Relaxed point defects in SnMg31O32 (Pm-3m)

Each is one defect in a periodic cell, named by the atoms that it adds and removes. Nearby atoms may have rearranged, and its site needn't be the most stable one. Unless it was free, the lattice is the bulk crystal's, which may come from another functional.

Sn in place of one O atom (Mg62O63Sn3, charge +3, atomic moments summing to 0.7 μB), loosely relaxed in r2SCAN:
128
Lattice="8.4943 8.4943 0 8.4943 0 -8.4943 0 8.4943 -8.4943" pbc="T T T"
O 12.74 12.743 -14.875
Mg 14.851 12.733 -14.852
Mg 12.749 14.845 -14.857
O 14.851 14.858 -14.869
Mg 6.314 8.488 -14.777
O 8.373 8.486 -14.75
O 10.602 10.655 -14.829
Mg 10.628 12.749 -14.839
Mg 10.637 8.411 -14.562
Mg 4.286 8.49 -12.77
Mg 14.85 10.633 -12.752
Mg 10.629 14.827 -12.763
O 12.74 14.864 -12.755
O 8.485 6.369 -12.725
O 6.378 8.49 -12.738
Mg 8.46 8.489 -12.725
O 10.606 8.481 -12.657
O 8.496 10.609 -12.733
Mg 10.628 10.645 -12.734
O 12.739 10.609 -12.742
O 10.614 12.735 -12.749
Mg 12.743 12.737 -12.748
O 14.863 12.737 -12.748
Mg 14.851 14.84 -12.744
Mg 8.492 6.307 -10.683
O 4.343 8.494 -10.7
Mg 6.357 8.491 -10.724
Mg 10.69 8.488 -10.665
Mg 8.502 10.675 -10.686
Mg 10.628 12.721 -10.657
O 10.603 14.815 -10.669
O 8.485 4.265 -10.621
O 6.398 6.379 -10.612
O 10.613 6.382 -10.608
O 8.508 8.489 -10.574
O 12.747 8.49 -10.607
O 6.407 10.605 -10.616
O 10.612 10.596 -10.608
Mg 12.748 10.627 -10.64
O 14.849 10.616 -10.628
O 8.496 12.722 -10.619
O 12.739 12.729 -10.621
Mg 14.85 12.741 -10.644
Mg 12.722 14.868 -10.617
Mg 10.64 2.425 -8.581
Mg 6.313 2.213 -8.503
O 8.371 2.238 -8.505
Mg 4.285 4.22 -8.5
O 6.378 4.253 -8.5
Mg 8.46 4.264 -8.501
O 10.606 4.331 -8.509
O 4.341 6.292 -8.496
Mg 6.357 6.267 -8.5
Mg 10.689 6.323 -8.501
O 8.51 6.416 -8.501
O 12.747 6.383 -8.5
Sn 2.244 8.489 -8.506
Mg 4.608 8.492 -8.502
O 6.503 8.491 -8.502
Sn 8.534 8.489 -8.501
O 10.599 8.488 -8.5
Mg 12.756 8.49 -8.5
O 14.814 8.49 -8.5
Sn 16.805 8.492 -8.5
O 8.507 10.562 -8.501
O 12.747 10.595 -8.5
O 4.342 10.686 -8.505
Mg 6.358 10.712 -8.502
Mg 10.689 10.653 -8.5
O 10.606 12.644 -8.493
O 6.378 12.727 -8.5
Mg 8.46 12.715 -8.499
Mg 4.285 12.757 -8.501
O 8.376 14.74 -8.498
Mg 6.315 14.766 -8.499
Mg 10.639 14.547 -8.421
Mg 4.264 2.131 -6.365
O 6.364 2.118 -6.378
O 4.257 4.228 -6.378
Mg 6.366 4.241 -6.359
O 8.496 4.257 -6.381
Mg 4.248 6.358 -6.37
O 6.408 6.375 -6.386
O 10.613 6.381 -6.393
O 8.509 8.49 -6.429
O 12.747 8.489 -6.395
Mg 4.228 10.606 -6.385
O 6.398 10.6 -6.39
O 10.612 10.596 -6.393
O 8.485 12.715 -6.38
Mg 8.495 2.155 -6.341
Mg 2.135 4.205 -6.319
O 2.112 6.247 -6.259
Mg 8.503 6.304 -6.315
O 4.341 8.485 -6.307
Mg 6.358 8.489 -6.279
Mg 10.689 8.49 -6.335
Mg 8.491 10.671 -6.319
Mg 8.484 14.81 -6.327
O 4.257 2.118 -4.268
Mg 6.366 2.138 -4.256
Mg 2.135 2.176 -4.29
O 2.121 4.242 -4.253
Mg 4.26 4.243 -4.253
O 6.381 4.243 -4.254
Mg 8.494 4.243 -4.253
Mg 6.367 6.347 -4.252
O 8.496 6.371 -4.268
O 6.378 8.49 -4.265
Mg 8.461 8.491 -4.275
O 10.606 8.497 -4.344
O 8.484 10.61 -4.275
Mg 8.484 12.737 -4.253
Mg 2.136 6.309 -4.216
O 4.258 6.368 -4.239
Mg 4.285 8.489 -4.234
Mg 10.642 8.57 -2.439
O 2.11 2.236 -2.247
Mg 6.366 4.245 -2.15
Mg 2.135 4.279 -2.186
Mg 8.498 6.33 -2.166
Mg 6.314 8.492 -2.225
O 8.374 8.493 -2.249
Mg 8.482 10.663 -2.18
Mg 4.249 2.127 -2.139
O 4.257 4.256 -2.128
Mg 4.265 6.354 -2.142
O 6.365 6.368 -2.128

Sn in place of one O atom (Mg62O63Sn3, charge -1, atomic moments summing to 0.8 μB), loosely relaxed in r2SCAN:
128
Lattice="8.4943 8.4943 0 8.4943 0 -8.4943 0 8.4943 -8.4943" pbc="T T T"
Mg 14.86 12.742 -14.856
O 12.75 12.763 -14.857
Mg 12.757 14.862 -14.865
O 14.863 14.86 -14.864
Mg 6.335 8.495 -14.811
Mg 8.514 10.649 -14.835
Mg 10.626 12.773 -14.824
O 10.616 10.75 -14.737
O 8.414 8.495 -14.648
Mg 10.61 8.491 -14.587
Mg 4.284 8.493 -12.773
O 6.351 8.493 -12.757
Mg 10.626 14.821 -12.776
O 12.75 14.854 -12.766
O 8.488 6.34 -12.729
Mg 8.453 8.493 -12.724
O 10.643 8.493 -12.663
O 8.488 10.647 -12.729
O 12.75 10.628 -12.723
Mg 14.859 10.629 -12.742
Mg 10.626 10.66 -12.714
O 10.626 12.741 -12.745
Mg 12.748 12.74 -12.744
O 14.859 12.741 -12.745
Mg 14.861 14.853 -12.746
O 8.463 8.494 -10.79
O 10.615 14.733 -10.752
O 8.488 4.261 -10.651
Mg 8.484 6.33 -10.66
O 4.365 8.49 -10.742
Mg 6.374 8.493 -10.71
Mg 8.484 10.655 -10.661
O 8.487 12.724 -10.651
Mg 10.626 12.709 -10.664
Mg 8.514 14.831 -10.654
O 6.388 6.365 -10.626
O 10.612 6.38 -10.61
Mg 10.663 8.494 -10.637
O 12.75 8.494 -10.649
O 6.386 10.622 -10.625
O 10.612 10.608 -10.612
Mg 12.756 10.62 -10.623
O 14.86 10.622 -10.626
O 12.75 12.72 -10.631
Mg 14.86 12.739 -10.632
Mg 12.718 14.873 -10.612
Mg 6.331 2.18 -8.497
O 8.406 2.333 -8.498
Mg 10.616 2.407 -8.494
Mg 4.282 4.219 -8.497
O 6.351 4.233 -8.497
Mg 8.453 4.261 -8.498
O 10.644 4.33 -8.498
O 8.46 6.196 -8.498
O 4.364 6.251 -8.498
Mg 6.375 6.278 -8.497
O 12.752 6.344 -8.497
Mg 10.662 6.356 -8.497
Sn 2.224 8.492 -8.497
Mg 4.537 8.476 -8.499
O 6.382 8.495 -8.497
Sn 8.536 8.491 -8.498
O 10.862 8.498 -8.498
Mg 12.742 8.494 -8.498
O 14.617 8.503 -8.5
Sn 16.798 8.49 -8.496
Mg 10.664 10.633 -8.498
O 12.749 10.647 -8.497
O 4.362 10.742 -8.495
Mg 6.371 10.704 -8.497
O 8.464 10.781 -8.497
Mg 8.453 12.716 -8.498
O 10.645 12.659 -8.497
Mg 4.285 12.771 -8.497
O 6.352 12.754 -8.497
O 8.421 14.638 -8.498
Mg 10.606 14.585 -8.499
Mg 6.338 14.809 -8.497
Mg 4.261 2.126 -6.37
O 6.366 2.128 -6.368
O 4.256 4.226 -6.362
Mg 6.366 4.245 -6.362
Mg 4.223 6.379 -6.383
O 6.388 6.365 -6.368
O 10.612 6.381 -6.384
Mg 10.662 8.495 -6.36
Mg 4.223 10.604 -6.386
O 6.386 10.622 -6.368
O 10.612 10.608 -6.384
Mg 2.132 4.215 -6.331
O 8.488 4.261 -6.344
Mg 0.021 6.335 -6.341
Mg 8.484 6.33 -6.335
O 4.362 8.491 -6.252
Mg 6.372 8.493 -6.284
O 12.75 8.493 -6.346
Mg 8.484 10.655 -6.335
O 8.488 12.724 -6.344
O 2.122 6.238 -6.242
O 8.461 8.495 -6.205
O 4.256 2.133 -4.27
Mg 6.365 2.135 -4.251
Mg 2.132 2.167 -4.283
O 2.132 4.247 -4.25
Mg 8.489 4.246 -4.25
O 8.488 6.34 -4.266
Mg 8.453 8.494 -4.269
O 10.645 8.493 -4.333
O 8.487 10.647 -4.267
Mg 8.489 12.74 -4.25
Mg 4.254 4.246 -4.249
O 6.365 4.247 -4.25
Mg 2.132 6.326 -4.218
O 4.256 6.359 -4.228
Mg 6.366 6.359 -4.248
Mg 4.283 8.493 -4.221
O 6.352 8.493 -4.236
Mg 10.611 8.495 -2.409
O 2.121 2.255 -2.261
O 8.412 8.496 -2.344
Mg 0.02 2.156 -2.161
Mg 2.132 4.278 -2.17
Mg 6.334 8.495 -2.182
Mg 4.223 2.11 -2.112
Mg 6.366 4.248 -2.138
O 4.256 4.268 -2.136
Mg 4.262 6.367 -2.128
O 6.368 6.366 -2.13

Sn in place of one Mg atom (Mg61O64Sn3, charge +2), loosely relaxed in r2SCAN:
128
Lattice="8.4943 8.4943 0 8.4943 0 -8.4943 0 8.4943 -8.4943" pbc="T T T"
O 10.62 10.602 -14.882
Mg 10.619 12.747 -14.856
O 12.743 12.738 -14.863
Mg 14.867 12.748 -14.856
Mg 12.744 14.859 -14.863
O 14.863 14.866 -14.868
Mg 6.324 8.493 -14.811
Mg 10.584 8.494 -14.781
Mg 12.743 10.672 -14.811
Mg 16.974 14.819 -14.822
O 8.464 8.493 -14.701
O 10.651 8.493 -12.75
O 8.496 6.345 -12.743
O 6.341 8.493 -12.736
Mg 8.497 8.493 -12.744
Mg 12.743 8.493 -12.719
O 8.496 10.641 -12.743
Mg 10.619 10.627 -12.736
O 12.743 10.62 -12.745
Mg 14.866 10.626 -12.736
O 10.629 12.74 -12.743
Mg 12.742 12.741 -12.742
O 14.856 12.74 -12.743
Mg 10.619 14.853 -12.75
O 12.743 14.861 -12.742
Mg 14.867 14.853 -12.75
O 8.527 8.492 -10.787
Mg 8.511 6.326 -10.664
Mg 6.409 8.493 -10.705
Mg 10.668 8.493 -10.675
Mg 8.512 10.661 -10.664
Mg 16.974 10.661 -10.664
Mg 12.743 14.808 -10.676
O 8.496 4.246 -10.643
O 6.372 6.385 -10.604
O 10.623 6.372 -10.617
O 4.249 8.492 -10.631
O 12.743 8.492 -10.637
O 6.373 10.601 -10.604
O 10.623 10.615 -10.617
Mg 12.742 10.62 -10.624
O 14.862 10.614 -10.617
O 8.495 12.74 -10.644
Mg 10.618 12.734 -10.63
O 12.743 12.741 -10.622
Mg 14.867 12.733 -10.63
O 10.62 14.88 -10.604
Mg 6.324 2.177 -8.495
Mg 10.583 2.209 -8.496
O 8.466 2.289 -8.495
Mg 8.496 4.246 -8.495
O 10.652 4.239 -8.496
O 6.339 4.253 -8.496
Mg 12.743 4.271 -8.495
O 8.526 6.202 -8.495
Mg 6.409 6.283 -8.495
Mg 10.668 6.314 -8.496
O 4.247 6.357 -8.496
O 12.744 6.352 -8.496
O 2.289 8.493 -8.496
Sn 4.252 8.493 -8.496
O 6.212 8.49 -8.491
Sn 8.573 8.494 -8.496
O 10.747 8.493 -8.496
Mg 12.743 8.493 -8.496
O 14.74 8.492 -8.496
Sn 16.912 8.492 -8.495
O 4.25 10.628 -8.497
O 12.742 10.634 -8.496
Mg 6.409 10.702 -8.495
Mg 10.668 10.671 -8.496
O 8.53 10.784 -8.494
O 6.341 12.733 -8.496
Mg 8.496 12.741 -8.496
O 10.651 12.746 -8.496
Mg 12.743 12.715 -8.496
O 8.462 14.698 -8.496
Mg 6.324 14.808 -8.495
Mg 10.583 14.778 -8.496
Mg 4.249 2.126 -6.369
O 6.368 2.12 -6.374
Mg 2.124 4.24 -6.362
O 4.248 4.247 -6.369
Mg 6.373 4.239 -6.362
O 2.125 6.385 -6.388
O 6.372 6.384 -6.387
O 10.624 6.372 -6.374
O 4.247 8.493 -6.36
O 12.743 8.493 -6.355
O 6.372 10.602 -6.387
O 10.624 10.615 -6.374
Mg 8.48 2.166 -6.329
O 8.496 4.246 -6.348
Mg 4.249 6.313 -6.317
Mg 8.512 6.325 -6.328
Mg 6.409 8.493 -6.286
Mg 10.668 8.494 -6.318
Mg 8.513 10.661 -6.328
O 8.495 12.74 -6.347
O 8.528 8.493 -6.206
Mg 2.124 2.133 -4.255
Mg 6.372 2.133 -4.256
O 4.249 6.367 -4.251
O 6.34 8.493 -4.255
Mg 12.743 8.494 -4.274
O 4.248 2.125 -4.247
Mg 0.001 4.246 -4.248
O 2.135 4.246 -4.248
Mg 4.248 4.246 -4.248
O 6.361 4.246 -4.249
Mg 8.495 4.246 -4.249
O 8.496 6.345 -4.249
Mg 2.125 6.359 -4.242
Mg 6.373 6.36 -4.242
Mg 8.495 8.493 -4.248
O 10.652 8.493 -4.243
O 8.495 10.641 -4.249
O 8.464 8.493 -2.291
Mg 4.249 2.178 -2.181
Mg 8.48 6.326 -2.17
Mg 6.324 8.493 -2.179
Mg 10.582 8.493 -2.212
O 2.126 2.107 -2.109
O 4.249 4.244 -2.128
Mg 2.124 4.253 -2.135
Mg 6.373 4.253 -2.136
Mg 4.249 6.365 -2.13
O 6.368 6.372 -2.123

One Sn vacancy (Mg124O128Sn3, charge -2), relaxed in r2SCAN:
255
Lattice="8.4943 -8.4943 -8.4943 8.4943 8.4943 -8.4943 8.4943 -8.4943 8.4943" pbc="T T T"
Mg 14.937 0 -14.937
Mg 14.875 -2.113 -12.766
Mg 12.764 0 -12.764
O 12.743 -2.132 -12.743
O 16.989 -2.147 -12.747
O 14.842 0 -12.747
O 12.743 2.132 -12.743
O 16.989 -4.245 -10.65
Mg 16.989 -2.156 -10.669
Mg 10.66 0 -10.659
Mg 14.832 0 -10.669
Mg 10.608 -4.272 -10.608
O 12.74 -4.248 -10.626
Mg 14.857 -4.247 -10.626
Mg 19.12 -4.247 -10.626
O 10.616 -2.121 -10.616
Mg 12.741 -2.132 -10.626
O 14.867 -2.121 -10.615
O 12.744 0 -10.65
O 10.616 2.121 -10.616
Mg 12.741 2.132 -10.626
Mg 10.608 4.272 -10.608
Mg 10.546 -6.442 -8.494
O 12.736 -6.347 -8.494
Mg 14.814 -6.338 -8.494
Mg 19.163 -6.338 -8.494
O 21.241 -6.347 -8.494
O 8.494 -6.247 -8.494
O 16.989 -6.192 -8.494
Mg 8.494 -4.293 -8.494
O 10.641 -4.253 -8.494
Mg 12.719 -4.27 -8.494
O 14.833 -4.249 -8.494
Mg 16.989 -4.247 -8.494
O 19.144 -4.249 -8.494
O 8.494 -2.314 -8.494
O 16.989 -2.302 -8.494
Mg 10.651 -2.175 -8.494
O 12.739 -2.156 -8.494
Mg 14.823 -2.165 -8.494
Sn 8.494 0 -8.494
O 10.796 0 -8.494
Mg 12.741 0 -8.494
O 14.687 0 -8.494
Mg 10.651 2.175 -8.494
O 12.739 2.156 -8.494
O 8.494 2.314 -8.494
Mg 8.494 4.293 -8.494
O 10.641 4.253 -8.494
O 8.494 6.247 -8.494
Mg 10.546 -8.494 -6.442
O 6.372 -6.372 -6.372
Mg 8.495 -6.442 -6.442
O 10.617 -6.372 -6.372
Mg 12.717 -6.381 -6.381
O 14.867 -6.373 -6.373
O 19.11 -6.373 -6.373
Mg 21.261 -6.381 -6.381
Mg 6.381 -4.272 -6.381
Mg 10.608 -4.272 -6.381
O 12.74 -4.248 -6.362
Mg 14.857 -4.247 -6.363
Mg 19.12 -4.247 -6.363
O 6.373 -2.121 -6.373
O 10.616 -2.121 -6.373
Mg 12.741 -2.131 -6.363
O 14.867 -2.121 -6.373
O 6.373 2.121 -6.373
O 10.616 2.121 -6.373
Mg 12.741 2.132 -6.363
Mg 6.381 4.272 -6.381
Mg 10.608 4.272 -6.381
O 6.372 6.372 -6.372
Mg 8.494 6.442 -6.442
O 12.736 -8.494 -6.347
Mg 14.814 -8.494 -6.338
Mg 19.163 -8.494 -6.338
O 21.241 -8.494 -6.347
Mg 16.989 -6.329 -6.329
O 8.494 -4.253 -6.347
O 16.989 -4.245 -6.338
Mg 8.494 -2.175 -6.338
Mg 16.989 -2.156 -6.319
Mg 6.329 0 -6.329
Mg 10.66 0 -6.329
O 12.744 0 -6.338
Mg 14.832 0 -6.32
Mg 8.494 2.175 -6.338
O 8.494 4.253 -6.347
O 8.494 -8.494 -6.247
O 16.989 -8.494 -6.192
O 8.494 0 -6.192
Mg 10.608 -10.608 -4.272
Mg 8.494 -8.494 -4.293
O 10.641 -8.494 -4.252
Mg 12.719 -8.494 -4.27
Mg 6.381 -6.381 -4.272
Mg 10.608 -6.381 -4.272
O 8.494 -6.347 -4.253
Mg 8.494 -4.27 -4.27
Mg 8.494 4.27 -4.27
O 12.74 -10.626 -4.248
Mg 14.857 -10.626 -4.247
O 16.989 -10.65 -4.245
Mg 19.12 -10.626 -4.247
O 14.833 -8.494 -4.249
Mg 16.989 -8.494 -4.247
O 19.144 -8.494 -4.249
O 12.74 -6.362 -4.248
Mg 14.857 -6.363 -4.247
Mg 19.12 -6.363 -4.247
O 16.988 -6.339 -4.245
Mg 4.247 -4.247 -4.247
O 6.362 -4.248 -4.248
O 10.627 -4.248 -4.248
Mg 12.741 -4.247 -4.247
O 14.856 -4.246 -4.246
Mg 16.989 -4.224 -4.224
O 19.121 -4.246 -4.246
O 8.494 -2.156 -4.249
O 4.246 -2.132 -4.246
Mg 6.363 -2.131 -4.247
Mg 10.626 -2.131 -4.247
O 12.743 -2.132 -4.246
Mg 14.875 -2.114 -4.222
O 16.988 -2.147 -4.241
Mg 4.224 0 -4.224
O 6.339 0 -4.245
Mg 8.494 0 -4.247
O 10.65 0 -4.245
Mg 12.764 0 -4.224
O 14.842 0 -4.242
O 4.246 2.132 -4.246
Mg 6.363 2.132 -4.247
Mg 10.626 2.132 -4.247
O 12.743 2.132 -4.246
O 8.494 2.156 -4.249
Mg 4.247 4.247 -4.247
O 6.362 4.249 -4.248
O 10.627 4.248 -4.248
O 8.494 -8.494 -2.314
O 16.989 -8.494 -2.302
O 8.494 0 -2.302
Mg 16.989 -10.669 -2.156
Mg 10.651 -8.494 -2.175
O 12.739 -8.494 -2.156
Mg 14.823 -8.494 -2.165
Mg 8.494 -6.338 -2.174
Mg 16.989 -6.32 -2.156
O 8.494 -4.249 -2.156
Mg 8.494 -2.165 -2.165
Mg 6.32 0 -2.156
Mg 10.669 0 -2.156
Mg 8.494 2.165 -2.165
Mg 14.875 -12.766 -2.113
O 12.743 -12.743 -2.132
O 16.989 -12.747 -2.147
O 10.616 -10.616 -2.121
Mg 12.741 -10.626 -2.131
O 14.867 -10.616 -2.121
O 6.373 -6.373 -2.121
O 10.616 -6.373 -2.121
Mg 12.741 -6.363 -2.131
O 14.867 -6.373 -2.121
O 4.246 -4.246 -2.132
Mg 6.363 -4.247 -2.131
Mg 10.626 -4.247 -2.131
O 12.743 -4.246 -2.132
Mg 14.875 -4.222 -2.113
O 16.988 -4.242 -2.147
O 2.123 -2.123 -2.122
Mg 4.222 -2.113 -2.113
O 6.373 -2.121 -2.121
O 10.616 -2.121 -2.121
Mg 12.767 -2.114 -2.113
O 14.866 -2.122 -2.122
Mg 16.989 -2.052 -2.052
Mg 2.052 0 -2.052
O 4.242 0 -2.147
O 12.747 0 -2.147
Mg 14.936 0 -2.052
O 2.123 2.122 -2.122
Mg 4.222 2.114 -2.113
O 6.373 2.122 -2.121
O 10.616 2.122 -2.121
Mg 12.767 2.114 -2.113
Mg 14.936 -14.936 0
Mg 12.764 -12.764 0
O 14.842 -12.747 0
Mg 10.66 -10.66 0
Mg 14.832 -10.669 0
O 12.744 -10.65 0
Sn 8.494 -8.494 0
O 10.796 -8.494 0
Mg 12.741 -8.494 0
O 14.687 -8.494 0
Mg 6.329 -6.329 0
Mg 10.66 -6.329 0
O 12.744 -6.339 0
Mg 14.832 -6.319 0
O 8.494 -6.192 0
Mg 4.224 -4.224 0
O 6.339 -4.245 0
Mg 8.494 -4.247 0
O 10.65 -4.245 0
Mg 12.764 -4.224 0
O 14.842 -4.241 0
O 8.494 -2.302 0
Mg 6.32 -2.156 0
Mg 10.669 -2.156 0
Mg 2.052 -2.052 0
O 4.242 -2.147 0
O 12.747 -2.147 0
Mg 14.936 -2.052 0
O 2.247 0 0
Mg 4.201 0 0
O 6.18 0 0
Sn 8.494 0 0
O 10.808 0 0
Mg 12.788 0 0
O 14.741 0 0
O 12.743 -12.743 2.132
O 10.616 -10.616 2.121
Mg 12.741 -10.626 2.132
O 6.373 -6.373 2.121
O 10.616 -6.373 2.122
Mg 12.741 -6.363 2.132
O 4.246 -4.246 2.132
Mg 6.363 -4.247 2.132
Mg 10.626 -4.247 2.132
O 12.743 -4.246 2.132
O 2.123 -2.122 2.122
Mg 4.222 -2.113 2.114
O 6.373 -2.121 2.122
O 10.616 -2.121 2.122
Mg 12.767 -2.113 2.114
Mg 10.651 -8.494 2.175
O 12.739 -8.494 2.156
Mg 8.494 -6.338 2.175
O 8.494 -4.249 2.156
Mg 8.494 -2.165 2.165
O 8.495 -8.494 2.314
Mg 4.247 -4.247 4.247
O 6.362 -4.248 4.248
O 10.627 -4.248 4.249
Mg 10.608 -10.608 4.272
Mg 8.494 -8.494 4.293
O 10.641 -8.494 4.253
Mg 6.381 -6.381 4.272
Mg 10.608 -6.381 4.272
O 8.494 -6.347 4.253
Mg 8.494 -4.27 4.27
O 8.494 -8.494 6.247
O 6.372 -6.372 6.372
Mg 8.494 -6.442 6.442
